Relaxed structures from a DFT study of Cl on Sb's site in free-standing monolayer antimonene (buckled honeycomb)

They can include metastable forms and reference structures, such as a clean host or a free molecule. Learned potentials proposed many of the starting structures, and made any amorphous part.

A slab (ClSb71, charge +2), relaxed in r2SCAN+rVV10:
72
Lattice="24.4254 0 0 -12.2127 21.153 0 0 0 18" pbc="T T F"
Sb 14.248 3.538 7.894
Sb 10.12 3.565 7.941
Sb 12.174 7.069 7.936
Sb -0.078 21.114 7.901
Sb 8.121 7.109 8.041
Sb 16.281 7.065 7.995
Sb 14.245 10.588 7.976
Sb 10.189 10.671 7.952
Sb 12.272 14.217 8.007
Sb 4.028 21.145 8.047
Sb 18.344 3.535 8.079
Sb -6.097 10.576 8.099
Sb 6.067 10.58 8.11
Sb -8.103 14.085 8.102
Sb 0.016 14.082 8.142
Sb 4.081 14.112 8.131
Sb 8.148 14.169 8.068
Sb -2.038 17.613 8.125
Sb 2.059 17.613 8.071
Sb 6.149 17.66 8.125
Sb -10.074 17.768 8.117
Sb -7.41 21.054 8.086
Sb 20.329 0.01 8.195
Sb 20.351 7.046 8.156
Sb -2.002 10.541 8.154
Sb 2.055 10.553 8.221
Sb -4.038 14.057 8.16
Sb -6.001 17.445 8.228
Sb 10.231 17.774 8.169
Sb -4.37 21 8.201
Sb 24.297 0.039 8.321
Sb -2.002 3.554 8.325
Sb 3.967 6.963 8.32
Sb 0.043 7.053 8.302
Sb 6.121 3.56 8.372
Sb 2.034 3.718 8.433
Sb 10.171 1.225 9.542
Sb 12.226 4.697 9.543
Sb 14.128 1.229 9.565
Cl 1.732 1.307 9.611
Sb 16.231 4.707 9.609
Sb 14.204 8.222 9.586
Sb 10.202 8.325 9.588
Sb 12.235 11.828 9.592
Sb 18.219 1.212 9.731
Sb 8.278 4.823 9.745
Sb 18.26 8.221 9.712
Sb 16.237 11.712 9.688
Sb 8.181 11.776 9.654
Sb 6.127 15.303 9.741
Sb 10.234 15.323 9.678
Sb 14.305 15.357 9.682
Sb 4.065 18.828 9.712
Sb 0.027 18.858 9.66
Sb 20.284 4.727 9.821
Sb -2.078 8.231 9.831
Sb 6.137 8.232 9.757
Sb -4.057 11.701 9.771
Sb -0.005 11.754 9.805
Sb 4.101 11.785 9.796
Sb -6.086 15.113 9.849
Sb -2.013 15.272 9.773
Sb 2.044 15.299 9.753
Sb -7.969 18.839 9.774
Sb 8.143 18.825 9.823
Sb 22.275 1.197 9.947
Sb -4.039 18.704 9.864
Sb 12.327 18.827 9.867
Sb -0.039 4.769 10.045
Sb 2.025 8.27 9.955
Sb 6.165 1.294 10.105
Sb 4.114 4.683 10.099

A slab (ClSb71, charge +2, net moment 2 μB), relaxed in r2SCAN+rVV10:
72
Lattice="24.4254 0 0 -12.2127 21.153 0 0 0 18" pbc="T T F"
Sb -7.85 20.974 7.903
Sb 14.257 3.535 8.045
Sb 8.146 0.006 8.097
Sb 12.227 0.007 8.058
Sb 16.33 0.002 8.125
Sb 10.167 3.522 8.066
Sb 18.35 3.536 8.15
Sb -4.057 7.042 8.141
Sb 8.138 7.046 8.122
Sb 12.207 7.068 8.066
Sb 16.291 7.064 8.07
Sb -6.1 10.592 8.078
Sb -2.007 10.573 8.105
Sb 10.186 10.595 8.135
Sb 14.247 10.6 8.106
Sb -8.133 14.126 8.148
Sb -4.057 14.11 8.084
Sb 0.032 14.109 8.102
Sb -6.095 17.612 8.129
Sb -2.023 17.638 8.074
Sb 2.072 17.633 8.112
Sb 6.069 3.542 8.177
Sb 2.065 10.566 8.184
Sb 6.107 10.575 8.18
Sb 4.11 14.11 8.178
Sb 8.17 14.141 8.223
Sb 12.236 14.129 8.208
Sb 6.162 17.639 8.243
Sb 0.042 7.039 8.252
Sb 4.003 6.998 8.262
Sb 14.222 17.651 8.266
Sb 8.199 21.135 8.317
Sb -2.011 3.515 8.397
Sb 10.208 17.735 8.356
Sb 24.343 0.014 8.522
Sb 1.978 3.582 8.476
Sb 6.085 1.131 9.731
Sb 10.223 1.175 9.719
Sb 14.26 1.186 9.705
Sb 12.222 4.689 9.685
Sb 16.267 4.707 9.716
Sb 10.194 8.213 9.74
Sb 14.256 8.214 9.71
Sb 18.316 8.24 9.725
Sb -4.053 11.748 9.72
Sb 16.307 11.738 9.743
Sb -2.012 15.281 9.718
Sb -4.04 18.801 9.733
Sb 0.018 18.809 9.713
Sb 18.298 1.206 9.82
Sb 8.172 4.683 9.751
Sb 6.127 8.195 9.796
Sb -2.051 8.251 9.787
Sb 8.169 11.737 9.804
Sb 12.232 11.73 9.788
Sb 0.004 11.766 9.76
Sb 4.089 11.757 9.821
Sb -6.056 15.244 9.773
Sb 2.046 15.285 9.767
Sb 14.295 15.259 9.848
Sb 4.067 18.817 9.793
Sb -8.083 18.854 9.77
Cl 1.696 1.402 9.903
Sb 20.297 4.749 9.863
Sb 2.035 8.262 9.895
Sb 6.117 15.27 9.859
Sb 10.222 15.281 9.876
Sb 4.137 4.668 9.972
Sb -0.042 4.795 10.047
Sb 8.121 18.807 9.979
Sb 22.312 1.2 10.097
Sb 12.293 18.784 10.063

A slab (ClSb71), relaxed in r2SCAN+rVV10:
72
Lattice="24.4254 0 0 -12.2127 21.153 0 0 0 18" pbc="T T F"
Sb -4.1 14.117 7.442
Sb 8.175 14.117 7.414
Sb -0.016 14.161 7.436
Sb 4.086 14.16 7.423
Sb 14.255 17.439 7.435
Sb 10.228 17.643 7.419
Sb 6.162 17.698 7.449
Sb 12.124 0.011 7.518
Sb 16.373 0.013 7.501
Sb 10.1 3.513 7.536
Sb 14.249 3.514 7.473
Sb 18.401 3.515 7.515
Sb 12.192 7.006 7.511
Sb 16.311 7.006 7.508
Sb 10.164 10.507 7.473
Sb 14.253 10.51 7.496
Sb 18.34 10.507 7.485
Sb -2.032 10.595 7.488
Sb 2.038 10.616 7.533
Sb 6.106 10.592 7.479
Sb 12.222 14.009 7.453
Sb 16.285 14.008 7.468
Sb -6.149 17.641 7.451
Sb -2.09 17.697 7.481
Sb 2.034 17.688 7.461
Sb -11.734 21.106 7.502
Sb -8.609 21.106 7.517
Sb 7.837 0.051 7.613
Sb 20.667 0.054 7.58
Sb -3.998 6.987 7.589
Sb 8.076 6.985 7.595
Sb 0.074 7.079 7.743
Sb -1.83 3.556 7.797
Sb 5.91 3.555 7.819
Sb 4.004 7.074 7.751
Sb 2.037 3.409 8.595
Sb 2.041 15.319 9.049
Sb 6.149 15.318 9.03
Sb 10.218 15.28 9.036
Sb 12.314 18.748 9.045
Sb 10.034 1.167 9.145
Sb 14.255 1.17 9.087
Sb 18.472 1.165 9.119
Sb 12.201 4.648 9.117
Sb 16.306 4.644 9.109
Sb 10.16 8.186 9.138
Sb 14.252 8.163 9.12
Sb 18.343 8.178 9.139
Sb 12.195 11.679 9.096
Sb 16.305 11.675 9.106
Sb -4.085 11.775 9.081
Sb -0.019 11.836 9.091
Sb 4.098 11.84 9.084
Sb 8.162 11.781 9.063
Sb 14.248 15.14 9.105
Sb -6.144 15.275 9.064
Sb -2.07 15.314 9.057
Sb -8.244 18.747 9.062
Sb -4.16 18.799 9.133
Sb -0.02 18.808 9.111
Sb 4.104 18.809 9.093
Sb 8.236 18.801 9.096
Sb 22.829 1.097 9.249
Sb 20.372 4.65 9.242
Sb -2.048 8.309 9.201
Sb 6.124 8.313 9.202
Sb 5.671 1.098 9.271
Sb 8.131 4.657 9.259
Sb 2.037 8.4 9.326
Sb -0.125 4.945 9.625
Sb 4.195 4.943 9.638
Cl 2.016 2.049 10.586

A slab (ClSb71), relaxed in r2SCAN+rVV10:
72
Lattice="24.4254 0 0 -12.2127 21.153 0 0 0 18" pbc="T T F"
Sb 16.311 0.026 7.411
Sb 20.395 0.038 7.426
Sb 22.224 3.623 7.439
Sb -0.013 6.998 7.434
Sb -2.044 10.541 7.424
Sb 2.07 10.488 7.448
Sb 0.037 14.06 7.402
Sb 4.128 14.068 7.434
Sb 2.089 17.616 7.396
Sb 6.201 17.64 7.439
Sb 0.198 0.433 7.514
Sb 1.759 3.137 7.52
Sb 14.174 3.554 7.51
Sb 18.233 3.583 7.472
Sb 16.219 7.091 7.546
Sb 20.264 7.098 7.478
Sb 6.08 10.49 7.522
Sb 10.173 10.581 7.527
Sb 18.26 10.628 7.521
Sb -4.063 14.096 7.498
Sb 8.206 14.168 7.521
Sb -2.012 17.614 7.533
Sb 0.008 21.15 7.488
Sb 10.088 3.505 7.635
Sb 3.969 6.757 7.608
Sb 8.098 6.99 7.572
Sb 12.162 7.058 7.574
Sb 14.22 10.619 7.579
Sb -8.167 14.189 7.647
Sb 12.248 14.171 7.576
Sb 10.382 17.862 7.603
Sb 6.038 3.34 7.838
Sb -6.054 17.674 7.779
Sb -10.049 17.778 7.84
Sb -4.087 21.086 7.775
Sb 3.971 0.057 8.619
Sb 18.338 1.204 9.043
Sb 0.018 11.703 9.022
Sb 2.072 15.258 9.013
Sb 4.123 18.813 9.011
Sb 14.285 1.167 9.075
Sb 22.393 1.292 9.054
Sb -0.1 4.64 9.059
Sb 16.212 4.716 9.132
Sb 20.235 4.768 9.116
Sb -2.051 8.195 9.052
Sb 1.984 8.15 9.109
Sb 18.271 8.279 9.139
Sb -4.045 11.726 9.088
Sb 4.056 11.731 9.088
Sb 8.127 11.761 9.114
Sb -1.964 15.215 9.079
Sb 6.117 15.303 9.084
Sb 0.092 18.776 9.073
Sb 8.18 18.886 9.101
Sb 10.264 1.141 9.228
Sb 12.168 4.7 9.189
Sb 6.016 8.108 9.157
Sb 10.117 8.241 9.173
Sb 14.196 8.255 9.188
Sb 12.17 11.796 9.176
Sb 16.262 11.79 9.2
Sb -6.031 15.222 9.237
Sb 10.236 15.416 9.156
Sb 3.78 4.363 9.276
Sb 8.091 4.712 9.294
Sb 14.213 15.317 9.302
Sb -3.917 18.716 9.345
Sb 12.358 19.223 9.271
Sb 6.376 1.165 9.663
Sb -7.997 18.576 9.665
Cl 2.784 0.744 10.604

A slab (ClSb71, net moment 2 μB), relaxed in r2SCAN+rVV10:
72
Lattice="24.4254 0 0 -12.2127 21.153 0 0 0 18" pbc="T T F"
Sb -2.001 3.505 7.608
Sb 2.117 3.657 7.589
Sb 12.139 21.016 7.592
Sb 12.178 0.01 7.699
Sb 14.246 3.533 7.701
Sb 18.33 3.516 7.654
Sb -4.057 7.047 7.652
Sb 0.034 7.029 7.683
Sb 16.282 7.053 7.705
Sb -2.03 10.575 7.668
Sb 2.05 10.56 7.704
Sb 18.312 10.576 7.699
Sb -4.096 14.128 7.697
Sb -0.003 14.1 7.673
Sb 4.078 14.099 7.705
Sb -2.061 17.643 7.715
Sb 2.037 17.633 7.675
Sb 6.129 17.625 7.708
Sb 8.178 21.135 7.688
Sb 4.076 21.15 7.672
Sb 10.156 3.548 7.782
Sb 4.106 7.035 7.775
Sb 8.146 7.058 7.819
Sb 12.211 7.054 7.778
Sb 6.117 10.566 7.762
Sb 10.187 10.572 7.8
Sb 14.245 10.578 7.778
Sb 8.157 14.099 7.765
Sb 12.209 14.096 7.821
Sb 16.253 14.111 7.783
Sb 10.209 17.606 7.781
Sb -6.146 17.709 7.821
Sb -4.16 21.147 7.82
Sb 6.121 3.505 7.891
Sb -10.152 17.626 7.895
Sb 3.721 0.202 8.457
Sb 20.397 4.677 9.246
Sb 14.248 1.169 9.298
Sb 18.331 1.177 9.287
Sb 22.475 1.175 9.255
Sb 0.044 4.628 9.253
Sb 16.311 4.686 9.302
Sb -2.029 8.216 9.283
Sb 2.031 8.213 9.339
Sb 18.347 8.211 9.301
Sb -0.002 11.749 9.296
Sb -4.065 11.755 9.296
Sb 4.06 11.758 9.341
Sb -2.034 15.272 9.305
Sb 2.025 15.283 9.298
Sb 6.095 15.284 9.343
Sb 0.006 18.805 9.306
Sb 4.073 18.807 9.299
Sb 8.151 18.814 9.344
Sb 10.16 1.172 9.362
Sb 4.015 4.687 9.41
Sb 12.238 4.686 9.372
Sb 6.109 8.247 9.423
Sb 10.194 8.226 9.425
Sb 14.276 8.211 9.374
Sb 12.222 11.738 9.426
Sb 16.31 11.738 9.372
Sb 8.135 11.756 9.395
Sb -6.112 15.294 9.362
Sb 10.161 15.265 9.427
Sb -4.048 18.79 9.419
Sb 12.197 18.859 9.414
Sb 8.167 4.724 9.46
Sb 14.241 15.244 9.463
Sb 6.164 1.212 9.595
Sb -8.144 18.736 9.596
Cl 2.497 0.909 10.411

A slab (ClSb71), relaxed in r2SCAN+rVV10:
72
Lattice="24.4254 0 0 -12.2127 21.153 0 0 0 18" pbc="T T F"
Sb 2.004 4.045 8.006
Sb -7.717 20.913 7.955
Sb 11.738 20.925 7.999
Sb 14.24 17.63 8.233
Cl 2.17 1.085 8.281
Sb 6.105 3.532 8.251
Sb 22.375 3.536 8.338
Sb 8.134 7.063 8.341
Sb 10.173 10.58 8.348
Sb -8.133 14.1 8.34
Sb 12.2 14.103 8.328
Sb 12.211 -0.001 8.394
Sb 16.287 0.003 8.403
Sb 20.366 0.004 8.425
Sb 10.183 3.521 8.358
Sb 14.249 3.527 8.395
Sb 18.312 3.524 8.407
Sb 0.007 7.04 8.424
Sb -4.071 7.059 8.403
Sb 4.051 7.052 8.386
Sb 12.218 7.055 8.364
Sb 16.278 7.054 8.389
Sb -6.105 10.575 8.384
Sb -2.033 10.572 8.396
Sb 2.026 10.558 8.414
Sb 6.094 10.577 8.356
Sb 14.25 10.567 8.356
Sb -4.068 14.105 8.382
Sb 0.001 14.102 8.412
Sb 4.064 14.108 8.397
Sb 8.135 14.113 8.352
Sb -6.085 17.625 8.363
Sb -2.037 17.632 8.411
Sb 2.037 17.629 8.415
Sb 6.118 17.647 8.414
Sb 10.163 17.645 8.377
Sb -4.059 21.139 8.374
Sb 6.02 1.174 9.864
Sb 22.482 1.178 9.947
Sb 0.047 4.621 9.947
Sb 4.025 4.617 9.883
Sb 8.106 4.69 9.93
Sb 14.242 15.318 9.911
Sb -8.184 18.875 9.851
Sb 12.261 18.885 9.869
Sb 10.188 1.191 10.005
Sb 14.245 1.179 10.018
Sb 18.29 1.188 10.042
Sb 12.198 4.71 9.993
Sb 16.278 4.71 10.02
Sb 20.368 4.696 10.006
Sb -2.058 8.246 10.038
Sb 2.041 8.209 10.045
Sb 6.128 8.245 9.988
Sb 10.169 8.229 9.969
Sb 14.239 8.234 9.998
Sb 18.31 8.23 10.014
Sb -0.008 11.746 10.028
Sb 4.08 11.746 10.005
Sb -4.075 11.754 10.006
Sb 8.139 11.755 9.969
Sb 12.213 11.762 9.96
Sb 16.271 11.763 9.979
Sb 10.175 15.249 9.978
Sb -6.115 15.26 9.991
Sb -2.046 15.274 10.022
Sb 2.037 15.276 10.033
Sb 6.118 15.274 10.004
Sb -4.085 18.809 10.02
Sb -0.002 18.812 10.028
Sb 4.074 18.812 10.032
Sb 8.162 18.808 10.043

A slab (ClSb71), relaxed in r2SCAN+rVV10:
72
Lattice="24.4254 0 0 -12.2127 21.153 0 0 0 18" pbc="T T F"
Sb 12.215 14.007 7.415
Sb 16.283 14.006 7.416
Sb -4.096 14.119 7.39
Sb 8.171 14.122 7.388
Sb -0.011 14.161 7.404
Sb 4.086 14.162 7.402
Sb 14.247 17.446 7.41
Sb -6.152 17.652 7.416
Sb 10.224 17.656 7.418
Sb 14.25 3.51 7.544
Sb 12.192 6.995 7.54
Sb 16.307 6.996 7.544
Sb 10.16 10.499 7.455
Sb 14.25 10.499 7.476
Sb 18.34 10.498 7.463
Sb -2.029 10.585 7.47
Sb 2.037 10.604 7.524
Sb 6.103 10.586 7.463
Sb -2.087 17.709 7.462
Sb 2.037 17.701 7.471
Sb 6.16 17.711 7.465
Sb -11.737 21.117 7.529
Sb -8.617 21.114 7.524
Sb 12.127 0.02 7.562
Sb 16.371 0.023 7.568
Sb 7.84 0.06 7.622
Sb 20.655 0.063 7.632
Sb 10.104 3.511 7.581
Sb 18.393 3.513 7.592
Sb -4.006 6.979 7.622
Sb 8.077 6.98 7.611
Sb -1.843 3.558 7.849
Sb 5.915 3.556 7.841
Sb 0.068 7.069 7.766
Sb 4.004 7.068 7.762
Sb 2.035 3.414 8.622
Sb -4.086 11.786 9.043
Sb 8.16 11.785 9.037
Sb -6.144 15.273 9.011
Sb -2.073 15.312 9.016
Sb 2.038 15.313 9.03
Sb 6.148 15.312 9.016
Sb 10.218 15.275 9.011
Sb -8.245 18.739 9.042
Sb 12.318 18.74 9.045
Sb 10.158 8.197 9.147
Sb 14.248 8.178 9.137
Sb 12.193 11.683 9.066
Sb 16.303 11.684 9.069
Sb -0.021 11.841 9.067
Sb 4.098 11.841 9.064
Sb 14.249 15.133 9.061
Sb -4.167 18.791 9.115
Sb -0.029 18.796 9.124
Sb 4.101 18.797 9.126
Sb 8.24 18.791 9.12
Sb 10.024 1.16 9.183
Sb 14.247 1.165 9.155
Sb 18.47 1.162 9.194
Sb 12.195 4.655 9.171
Sb 16.3 4.656 9.177
Sb 18.339 8.197 9.156
Sb -2.049 8.321 9.212
Sb 6.123 8.321 9.204
Sb 5.668 1.092 9.284
Sb 22.829 1.095 9.292
Sb 8.127 4.661 9.29
Sb 20.371 4.661 9.302
Sb 2.038 8.4 9.334
Sb -0.124 4.946 9.663
Sb 4.199 4.944 9.659
Cl 2.035 2.049 10.612

A slab (ClSb71, charge +1, net moment 1 μB), relaxed in r2SCAN+rVV10:
72
Lattice="24.4254 0 0 -12.2127 21.153 0 0 0 18" pbc="T T F"
Sb 16.307 0.025 7.441
Sb 0.028 14.065 7.433
Sb 2.082 17.62 7.429
Sb 20.384 0.045 7.474
Sb 0.14 0.433 7.502
Sb 1.73 3.187 7.506
Sb 10.092 3.52 7.532
Sb 14.18 3.552 7.476
Sb 18.24 3.583 7.495
Sb 22.22 3.625 7.501
Sb -0.024 7.004 7.481
Sb 8.086 7.024 7.482
Sb 12.158 7.064 7.5
Sb 16.221 7.09 7.512
Sb 20.266 7.093 7.504
Sb -2.046 10.544 7.451
Sb 2.048 10.505 7.48
Sb 6.051 10.517 7.495
Sb 10.152 10.591 7.457
Sb 14.211 10.617 7.503
Sb 18.264 10.621 7.486
Sb -4.065 14.095 7.46
Sb 4.103 14.083 7.465
Sb -8.179 14.177 7.536
Sb 8.167 14.179 7.494
Sb 12.209 14.164 7.482
Sb -2.009 17.612 7.479
Sb 6.175 17.651 7.475
Sb 0.008 21.15 7.454
Sb 3.943 6.806 7.572
Sb -6.074 17.673 7.609
Sb 10.325 17.86 7.568
Sb -4.094 21.102 7.608
Sb 6.022 3.405 7.685
Sb -10.115 17.762 7.684
Sb 3.881 0.11 8.514
Sb 10.207 1.16 9.139
Sb 14.248 1.185 9.077
Sb 18.312 1.217 9.093
Sb 22.383 1.289 9.117
Sb -0.102 4.649 9.121
Sb 12.142 4.714 9.129
Sb 16.186 4.732 9.128
Sb 6.014 8.125 9.117
Sb -2.075 8.211 9.102
Sb 1.977 8.168 9.146
Sb 10.101 8.252 9.105
Sb 14.174 8.268 9.135
Sb 18.241 8.293 9.137
Sb -4.079 11.748 9.087
Sb -0.007 11.72 9.072
Sb 4.043 11.742 9.117
Sb 8.115 11.768 9.082
Sb 12.152 11.805 9.106
Sb 16.236 11.807 9.135
Sb -2.006 15.243 9.076
Sb -6.079 15.26 9.143
Sb 2.045 15.273 9.063
Sb 6.102 15.308 9.114
Sb 10.219 15.409 9.115
Sb 0.046 18.795 9.072
Sb 4.095 18.826 9.065
Sb 8.162 18.883 9.14
Sb 3.795 4.391 9.214
Sb 8.074 4.732 9.185
Sb 20.213 4.78 9.169
Sb 14.187 15.321 9.185
Sb -3.978 18.75 9.215
Sb 12.341 19.196 9.212
Sb 6.343 1.192 9.471
Sb -8.039 18.59 9.471
Cl 2.804 0.731 10.571

A slab (ClSb71, charge +1, net moment 1 μB), relaxed in r2SCAN+rVV10:
72
Lattice="24.4254 0 0 -12.2127 21.153 0 0 0 18" pbc="T T F"
Sb 16.307 0.022 7.423
Sb -0.014 7.002 7.45
Sb -2.04 10.543 7.415
Sb -4.064 14.097 7.444
Sb 0.031 14.063 7.414
Sb 2.083 17.617 7.412
Sb 0.006 21.149 7.449
Sb 20.385 0.038 7.455
Sb 0.153 0.427 7.503
Sb 1.744 3.181 7.499
Sb 14.176 3.551 7.473
Sb 18.236 3.58 7.468
Sb 22.223 3.62 7.464
Sb 8.089 7.019 7.513
Sb 12.155 7.063 7.522
Sb 16.214 7.089 7.497
Sb 20.267 7.091 7.459
Sb 2.06 10.501 7.467
Sb 6.059 10.511 7.518
Sb 10.154 10.586 7.49
Sb 14.207 10.616 7.518
Sb 18.261 10.623 7.462
Sb 4.111 14.077 7.462
Sb -8.18 14.176 7.545
Sb 8.173 14.172 7.518
Sb 12.21 14.158 7.512
Sb -2.011 17.609 7.471
Sb 6.181 17.644 7.468
Sb 10.093 3.519 7.552
Sb 3.952 6.799 7.581
Sb -6.075 17.673 7.622
Sb 10.332 17.852 7.581
Sb -4.094 21.1 7.618
Sb 6.026 3.401 7.709
Sb -10.11 17.754 7.711
Sb 3.884 0.104 8.531
Sb -0.007 11.714 9.047
Sb 2.045 15.271 9.047
Sb 4.096 18.824 9.048
Sb 10.212 1.152 9.147
Sb 14.253 1.179 9.067
Sb 18.313 1.218 9.07
Sb 22.381 1.293 9.094
Sb -0.106 4.648 9.091
Sb 12.15 4.707 9.144
Sb 16.193 4.731 9.112
Sb 20.216 4.781 9.129
Sb 6.011 8.119 9.14
Sb -2.074 8.206 9.061
Sb 1.972 8.165 9.134
Sb 10.104 8.247 9.138
Sb 14.183 8.262 9.144
Sb 18.25 8.289 9.104
Sb -4.073 11.741 9.058
Sb 4.039 11.741 9.12
Sb 8.115 11.764 9.112
Sb 12.156 11.798 9.136
Sb 16.247 11.798 9.135
Sb -2.002 15.236 9.063
Sb -6.071 15.253 9.144
Sb 6.098 15.309 9.12
Sb 10.22 15.409 9.14
Sb 0.05 18.789 9.06
Sb 8.161 18.886 9.135
Sb 3.791 4.387 9.226
Sb 8.078 4.724 9.212
Sb 14.195 15.313 9.21
Sb -3.97 18.744 9.22
Sb 12.342 19.198 9.225
Sb 6.346 1.184 9.489
Sb -8.033 18.586 9.494
Cl 2.809 0.732 10.588

A slab (ClSb71, charge +1, net moment 1 μB), relaxed in r2SCAN+rVV10:
72
Lattice="24.4254 0 0 -12.2127 21.153 0 0 0 18" pbc="T T F"
Sb -7.904 21.015 7.889
Sb 12.199 7.055 8.047
Sb 14.239 10.589 8.049
Sb -4.055 14.094 8.048
Sb -2.024 17.621 8.042
Sb 0.016 21.144 8.042
Sb 8.154 0.001 8.055
Sb 10.164 3.516 8.06
Sb 14.251 3.527 8.057
Sb 8.124 7.034 8.109
Sb 16.282 7.053 8.078
Sb -6.105 10.575 8.061
Sb -2.014 10.551 8.125
Sb 10.17 10.582 8.069
Sb -8.139 14.119 8.065
Sb 0.024 14.086 8.097
Sb 12.22 14.127 8.112
Sb -6.101 17.617 8.059
Sb 2.062 17.615 8.095
Sb 4.106 21.148 8.12
Sb 6.055 3.547 8.188
Sb 18.338 3.537 8.187
Sb 20.355 7.031 8.189
Sb 2.048 10.541 8.208
Sb 6.08 10.554 8.154
Sb 4.091 14.091 8.155
Sb 8.149 14.138 8.154
Sb 6.145 17.636 8.208
Sb 14.204 17.662 8.193
Sb 0.027 7.026 8.316
Sb 3.974 6.973 8.301
Sb 10.198 17.752 8.304
Sb 8.18 21.142 8.316
Sb 24.341 0.031 8.54
Sb -2.025 3.519 8.455
Sb 1.967 3.579 8.537
Sb 6.085 1.119 9.691
Sb 10.207 1.168 9.682
Sb 14.24 1.182 9.688
Sb 8.169 4.687 9.738
Sb 12.205 4.703 9.668
Sb 16.24 4.719 9.725
Sb 10.181 8.23 9.694
Sb 14.229 8.237 9.672
Sb 18.282 8.256 9.727
Sb 8.162 11.741 9.733
Sb 12.211 11.747 9.696
Sb -4.08 11.757 9.694
Sb 16.278 11.758 9.673
Sb -6.084 15.257 9.687
Sb -2.035 15.279 9.681
Sb 2.034 15.279 9.741
Sb 14.274 15.261 9.743
Sb -4.063 18.799 9.669
Sb -0.001 18.804 9.678
Sb -8.104 18.852 9.695
Sb 18.274 1.197 9.821
Sb 6.123 8.193 9.782
Sb -2.076 8.255 9.824
Sb -0.014 11.764 9.764
Sb 4.084 11.755 9.803
Sb 6.111 15.266 9.803
Sb 10.215 15.281 9.785
Sb 4.054 18.811 9.761
Sb 20.271 4.749 9.906
Sb 2.024 8.258 9.936
Sb 8.109 18.798 9.938
Cl 1.663 1.393 9.974
Sb 4.139 4.651 10.013
Sb 12.289 18.77 10.018
Sb 22.288 1.182 10.111
Sb -0.055 4.786 10.108

A slab (ClSb71, charge +1, net moment 3 μB), relaxed in r2SCAN+rVV10:
72
Lattice="24.4254 0 0 -12.2127 21.153 0 0 0 18" pbc="T T F"
Sb -8.007 21.125 7.728
Sb 12.005 21.097 7.679
Sb 12.198 0.019 7.81
Sb 16.299 0.021 7.823
Sb 10.162 3.523 7.847
Sb 14.244 3.536 7.828
Sb 8.137 7.034 7.843
Sb 12.206 7.053 7.835
Sb 16.281 7.052 7.846
Sb -2.036 10.553 7.795
Sb 2.034 10.564 7.794
Sb 6.098 10.556 7.787
Sb 10.181 10.579 7.806
Sb 14.246 10.574 7.822
Sb 18.31 10.575 7.816
Sb -8.147 14.107 7.802
Sb -4.074 14.096 7.781
Sb -0.005 14.109 7.758
Sb 4.078 14.116 7.761
Sb 8.145 14.108 7.788
Sb 12.21 14.108 7.808
Sb -10.178 17.64 7.76
Sb -6.103 17.629 7.793
Sb -2.048 17.648 7.784
Sb 2.038 17.647 7.774
Sb 10.179 17.639 7.821
Sb 6.125 17.657 7.802
Sb 8.11 0.033 7.852
Sb 20.383 0.039 7.88
Sb 18.323 3.525 7.874
Sb 0.032 7.005 7.897
Sb 4.023 6.996 7.891
Sb 20.347 7.03 7.868
Sb -2.018 3.546 7.981
Sb 6.071 3.544 7.956
Sb 2.02 3.224 8.454
Sb 14.239 1.164 9.448
Sb -4.064 11.743 9.423
Sb 8.123 11.742 9.417
Sb 12.205 11.749 9.445
Sb -0.006 11.757 9.402
Sb 4.068 11.761 9.401
Sb 16.277 11.753 9.446
Sb -6.1 15.261 9.425
Sb -2.037 15.274 9.398
Sb 2.031 15.272 9.388
Sb 6.099 15.278 9.41
Sb 10.165 15.258 9.443
Sb 14.243 15.298 9.421
Sb -8.154 18.827 9.389
Sb -4.081 18.794 9.437
Sb -0.003 18.793 9.417
Sb 4.064 18.794 9.429
Sb 12.235 18.85 9.398
Sb 6.059 1.139 9.515
Sb 22.443 1.135 9.533
Sb 10.181 1.165 9.479
Sb 18.297 1.166 9.507
Sb 8.161 4.701 9.514
Sb 12.203 4.687 9.467
Sb 16.265 4.688 9.482
Sb 20.316 4.7 9.544
Sb -2.034 8.22 9.466
Sb 6.089 8.216 9.451
Sb 10.166 8.23 9.458
Sb 14.236 8.219 9.469
Sb 18.309 8.232 9.475
Sb 2.03 8.261 9.499
Sb 8.149 18.801 9.465
Sb 4.122 4.748 9.671
Sb -0.069 4.762 9.68
Cl 1.997 1.692 10.321

A slab (ClSb71), relaxed in HSE06:
72
Lattice="24.4802 0 0 -12.2401 21.2005 0 0 0 18" pbc="T T F"
Sb 16.352 0.022 7.342
Sb -0.015 7.016 7.343
Sb 2.102 17.651 7.345
Sb 20.447 0.035 7.359
Sb 14.206 3.558 7.43
Sb 18.275 3.591 7.39
Sb 22.268 3.627 7.361
Sb 20.304 7.116 7.395
Sb 2.08 10.512 7.381
Sb -2.048 10.568 7.351
Sb 18.301 10.656 7.45
Sb -4.068 14.129 7.446
Sb 0.043 14.092 7.351
Sb 4.144 14.099 7.387
Sb 6.222 17.679 7.389
Sb 0.013 21.192 7.427
Sb 0.202 0.444 7.474
Sb 1.75 3.125 7.456
Sb 3.977 6.759 7.54
Sb 8.114 6.999 7.504
Sb 12.188 7.072 7.495
Sb 16.256 7.107 7.465
Sb 6.094 10.51 7.467
Sb 10.194 10.605 7.463
Sb 14.252 10.645 7.508
Sb 8.226 14.202 7.472
Sb 12.277 14.208 7.52
Sb -2.01 17.648 7.49
Sb 10.107 3.505 7.566
Sb -8.183 14.228 7.59
Sb 10.414 17.909 7.559
Sb -4.088 21.122 7.735
Sb 6.049 3.326 7.787
Sb -6.059 17.711 7.75
Sb -10.058 17.83 7.811
Sb 3.997 0.044 8.654
Sb 0.02 11.721 8.944
Sb 4.139 18.86 8.942
Sb 14.323 1.172 8.991
Sb 18.383 1.21 8.954
Sb 22.431 1.305 8.981
Sb -0.111 4.659 8.961
Sb 16.249 4.725 9.037
Sb 20.277 4.783 9.023
Sb -2.055 8.209 8.954
Sb 1.982 8.16 9.017
Sb 18.311 8.298 9.049
Sb -4.052 11.746 9.009
Sb 4.064 11.751 9.02
Sb 8.148 11.784 9.044
Sb -1.964 15.243 9.019
Sb 2.082 15.29 8.952
Sb 6.136 15.339 9.025
Sb 0.101 18.818 9.008
Sb 8.203 18.936 9.036
Sb 12.195 4.708 9.097
Sb 6.027 8.114 9.078
Sb 10.142 8.254 9.088
Sb 14.229 8.271 9.095
Sb 12.199 11.821 9.098
Sb 16.298 11.817 9.119
Sb 10.264 15.454 9.093
Sb 10.297 1.143 9.156
Sb 3.778 4.36 9.197
Sb 8.108 4.717 9.215
Sb -6.042 15.246 9.178
Sb 14.246 15.351 9.237
Sb 12.39 19.275 9.224
Sb -3.913 18.752 9.299
Sb 6.421 1.17 9.623
Sb -8.001 18.589 9.641
Cl 2.854 0.712 10.658
